Relaxed structures from a DFT study of IrF6 adsorbed on Al/Ir-terminated IrAl(110)

They can include metastable forms and reference structures, such as a clean host or a free molecule. Learned potentials proposed many of the starting structures, and made any amorphous part.

A slab (Al32F6Ir33), relaxed in rev-vdW-DF2 with the first 32 atoms held:
71
Lattice="10.4141 0 0 -3.4714 9.8185 0 0 0 25" pbc="T T F"
Ir 0.868 1.227 6
Al 3.471 1.227 6
Ir 6.075 1.227 6
Al 8.678 1.227 6
Al 0 3.682 6
Ir 2.603 3.682 6
Al 5.207 3.682 6
Ir 7.81 3.682 6
Ir -0.868 6.136 6
Al 1.736 6.136 6
Ir 4.339 6.136 6
Al 6.943 6.136 6
Al -1.736 8.591 6
Ir 0.868 8.591 6
Al 3.471 8.591 6
Ir 6.075 8.591 6
Al 0 0 8.126
Ir 2.603 0 8.126
Al 5.207 0 8.126
Ir 7.81 0 8.126
Ir -0.868 2.455 8.126
Al 1.736 2.455 8.126
Ir 4.339 2.455 8.126
Al 6.943 2.455 8.126
Al -1.736 4.909 8.126
Ir 0.868 4.909 8.126
Al 3.471 4.909 8.126
Ir 6.075 4.909 8.126
Ir -2.603 7.364 8.126
Al 0 7.364 8.126
Ir 2.603 7.364 8.126
Al 5.207 7.364 8.126
Ir 0.868 1.242 10.189
Ir 6.081 1.235 10.192
Ir 2.598 3.697 10.199
Al 5.195 3.672 10.245
Ir 7.806 3.678 10.209
Ir -0.881 6.137 10.219
Ir 4.326 6.134 10.194
Al -1.724 8.581 10.239
Ir 0.862 8.602 10.207
Al 3.472 8.594 10.239
Ir 6.074 8.589 10.176
Al 3.466 1.24 10.265
Al 8.698 1.224 10.283
Al -0.019 3.683 10.254
Al 6.943 6.127 10.274
Al 1.706 6.163 10.322
Ir 2.412 0.072 12.207
Ir 6.032 4.875 12.234
Ir 7.715 7.492 12.229
Ir 4.353 2.443 12.267
Ir -0.871 2.472 12.291
Ir 0.847 4.877 12.291
Ir 2.66 7.381 12.308
Ir 4.346 9.798 12.26
Al 1.722 9.794 12.405
Al 6.956 2.44 12.469
Al 1.726 2.467 12.528
Al 3.45 4.894 12.488
Al 5.205 7.347 12.488
Al -1.707 5.013 12.7
Al 10.3 0.037 12.984
Al 0.699 6.876 13.729
F -0.233 8.465 13.823
F 8.266 5.497 14.372
F 6.913 9.029 14.629
Ir -1.916 7.65 14.951
F -0.128 6.65 15.341
F -1.377 9.219 15.862
F 7.227 6.951 16.158

A slab (Al32F6Ir33), relaxed in rev-vdW-DF2 with the first 32 atoms held:
71
Lattice="10.4141 0 0 -3.4714 9.8185 0 0 0 25" pbc="T T F"
Ir 0.868 1.227 6
Al 3.471 1.227 6
Ir 6.075 1.227 6
Al 8.678 1.227 6
Al 0 3.682 6
Ir 2.603 3.682 6
Al 5.207 3.682 6
Ir 7.81 3.682 6
Ir -0.868 6.136 6
Al 1.736 6.136 6
Ir 4.339 6.136 6
Al 6.943 6.136 6
Al -1.736 8.591 6
Ir 0.868 8.591 6
Al 3.471 8.591 6
Ir 6.075 8.591 6
Al 0 0 8.126
Ir 2.603 0 8.126
Al 5.207 0 8.126
Ir 7.81 0 8.126
Ir -0.868 2.455 8.126
Al 1.736 2.455 8.126
Ir 4.339 2.455 8.126
Al 6.943 2.455 8.126
Al -1.736 4.909 8.126
Ir 0.868 4.909 8.126
Al 3.471 4.909 8.126
Ir 6.075 4.909 8.126
Ir -2.603 7.364 8.126
Al 0 7.364 8.126
Ir 2.603 7.364 8.126
Al 5.207 7.364 8.126
Ir 0.869 1.242 10.194
Al 3.479 1.247 10.24
Ir 6.079 1.224 10.193
Ir 2.588 3.693 10.198
Al 5.191 3.668 10.24
Ir 7.82 3.677 10.206
Ir 4.326 6.131 10.194
Al 6.908 6.107 10.236
Ir -0.893 6.154 10.182
Al -1.72 8.633 10.236
Ir 0.876 8.584 10.206
Ir 6.086 8.583 10.197
Al 8.702 1.212 10.266
Al -0.018 3.696 10.288
Al 1.717 6.149 10.288
Al 3.494 8.574 10.266
Ir 2.624 0.039 12.222
Ir 7.656 0.11 12.225
Ir 6.045 4.877 12.222
Ir 7.807 7.366 12.172
Ir 9.564 2.389 12.296
Ir 4.309 2.476 12.264
Ir 0.81 4.95 12.277
Ir 2.671 7.369 12.296
Al 5.163 0.014 12.481
Al 1.718 2.484 12.504
Al 6.915 2.492 12.481
Al 3.437 4.916 12.504
Al 8.675 4.872 12.82
Al 0.035 7.379 12.82
Al 5.306 7.23 13.104
Al -3.313 9.77 13.104
F 5.431 9.046 13.822
F 8.367 5.237 14.601
F -0.413 7.548 14.601
Ir -2.442 7.25 14.703
F 5.948 6.834 14.803
F -2.725 9.296 14.803
F -2.252 7.117 16.66
